Relaxed crystal structures

BiGa2Se4 (P4/nnc), relaxed in r2SCAN+rVV10:
{"group": "P4/nnc", "origin": 2, "cell": {"a": 7.752, "c": 12.547}, "sites": [["Bi", "4e", 0.25, 0.25, 0.1241], ["Ga", "4c", 0.25, 0.75, 0.75], ["Ga", "4d", 0.25, 0.75, 0], ["Se", "16k", 0.0746, 0.5892, 0.1254]]}

Ga2SbSe4 (P4/nnc), relaxed in r2SCAN+rVV10:
{"group": "P4/nnc", "origin": 2, "cell": {"a": 7.666, "c": 12.523}, "sites": [["Sb", "4e", 0.25, 0.25, 0.128], ["Ga", "4c", 0.25, 0.75, 0.75], ["Ga", "4d", 0.25, 0.75, 0], ["Se", "16k", 0.0746, 0.585, 0.126]]}

BiGa2S4 (P4/nnc), relaxed in r2SCAN+rVV10:
{"group": "P4/nnc", "origin": 2, "cell": {"a": 7.475, "c": 12.039}, "sites": [["Bi", "4e", 0.25, 0.25, 0.119], ["Ga", "4c", 0.25, 0.75, 0.75], ["Ga", "4d", 0.25, 0.75, 0], ["S", "16k", 0.0905, 0.5832, 0.6253]]}

BiGa2Te4 (P4/nnc), relaxed in r2SCAN+rVV10:
{"group": "P4/nnc", "origin": 2, "cell": {"a": 8.273, "c": 13.468}, "sites": [["Bi", "4e", 0.25, 0.25, 0.1323], ["Ga", "4c", 0.25, 0.75, 0.75], ["Ga", "4d", 0.25, 0.75, 0], ["Te", "16k", 0.0675, 0.5856, 0.1255]]}

Ga2SbS4 (P4/nnc), relaxed in r2SCAN+rVV10:
{"group": "P4/nnc", "origin": 2, "cell": {"a": 7.374, "c": 12.025}, "sites": [["Sb", "4e", 0.25, 0.25, 0.1231], ["Ga", "4c", 0.25, 0.75, 0.75], ["Ga", "4d", 0.25, 0.75, 0], ["S", "16k", 0.0831, 0.5859, 0.1258]]}
